Relaxed structures from a DFT study of perovskite CaTiO3; (001) film clamped to the lattice of SrMoO3

They can include metastable forms, forms that only their symmetry keeps from distorting, and reference structures, such as a clean host or a free molecule. Many lattices were held, and may come from another functional. Learned potentials proposed many of the starting structures, and made any amorphous part.

A crystal, started in the perovskite structure (CaTiO3), loosely relaxed in PBEsol while clamped as a (001) film:
{"group": "Cc", "cell": {"a": 9.251, "b": 5.588, "c": 5.588, "beta": 126.32}, "sites": [["Ca", "4a", 0.2238, 0.2558, 0.4293], ["O", "4a", 0.0352, 0.0378, 0.5154], ["O", "4a", 0.2445, 0.3255, 0.0233], ["O", "4a", 0.4607, 0.0311, 0.5108], ["Ti", "4a", 0.4903, 0.2467, 0.2141]]}

A crystal, started in the perovskite structure (CaTiO3), loosely relaxed in PBEsol while clamped as a (001) film:
{"group": "P2_1", "cell": {"a": 5.374, "b": 7.902, "c": 5.467, "beta": 93.59}, "sites": [["Ca", "2a", 0.0163, 0.9851, 0.0372], ["Ca", "2a", 0.4964, 0.989, 0.5405], ["O", "2a", 0.0769, 0.5077, 0.5265], ["O", "2a", 0.194, 0.2167, 0.8066], ["O", "2a", 0.225, 0.8048, 0.7735], ["O", "2a", 0.2821, 0.2156, 0.304], ["O", "2a", 0.3004, 0.793, 0.2772], ["O", "2a", 0.4197, 0.5109, 0.0158], ["Ti", "2a", 0.0069, 0.2347, 0.4939], ["Ti", "2a", 0.4884, 0.7398, 0.0105]]}

A crystal, started in the perovskite structure (CaTiO3), relaxed in PBEsol while clamped as a (001) film:
{"group": "Pmn2_1", "cell": {"a": 7.435, "b": 5.588, "c": 5.588}, "sites": [["Ca", "2a", 0, 0.2099, 0.4933], ["Ca", "2a", 0, 0.6974, 0.9822], ["O", "2a", 0, 0.2771, 0.0893], ["O", "2a", 0, 0.7714, 0.433], ["O", "4b", 0.2073, 0.4518, 0.7203], ["O", "4b", 0.2092, 0.9606, 0.8027], ["Ti", "4b", 0.2443, 0.2418, 0.9725]]}

A crystal, started in the perovskite structure (CaTiO3), relaxed in r2SCAN+rVV10 while clamped as a (001) film:
{"group": "Pmn2_1", "cell": {"a": 7.443, "b": 5.602, "c": 5.602}, "sites": [["Ca", "2a", 0, 0.2119, 0.4931], ["Ca", "2a", 0, 0.6992, 0.9836], ["O", "2a", 0, 0.2757, 0.0877], ["O", "2a", 0, 0.7704, 0.4328], ["O", "4b", 0.208, 0.4525, 0.721], ["O", "4b", 0.2096, 0.962, 0.8018], ["Ti", "4b", 0.2445, 0.2421, 0.9729]]}

A crystal, started in the perovskite structure (CaTiO3), relaxed in LDA while clamped as a (001) film:
{"group": "Pmn2_1", "cell": {"a": 7.35, "b": 5.542, "c": 5.542}, "sites": [["Ca", "2a", 0, 0.2071, 0.4965], ["Ca", "2a", 0, 0.698, 0.9836], ["O", "2a", 0, 0.2781, 0.0924], ["O", "2a", 0, 0.7721, 0.428], ["O", "4b", 0.2057, 0.4541, 0.7198], ["O", "4b", 0.2073, 0.9618, 0.7996], ["Ti", "4b", 0.2444, 0.2432, 0.9747]]}
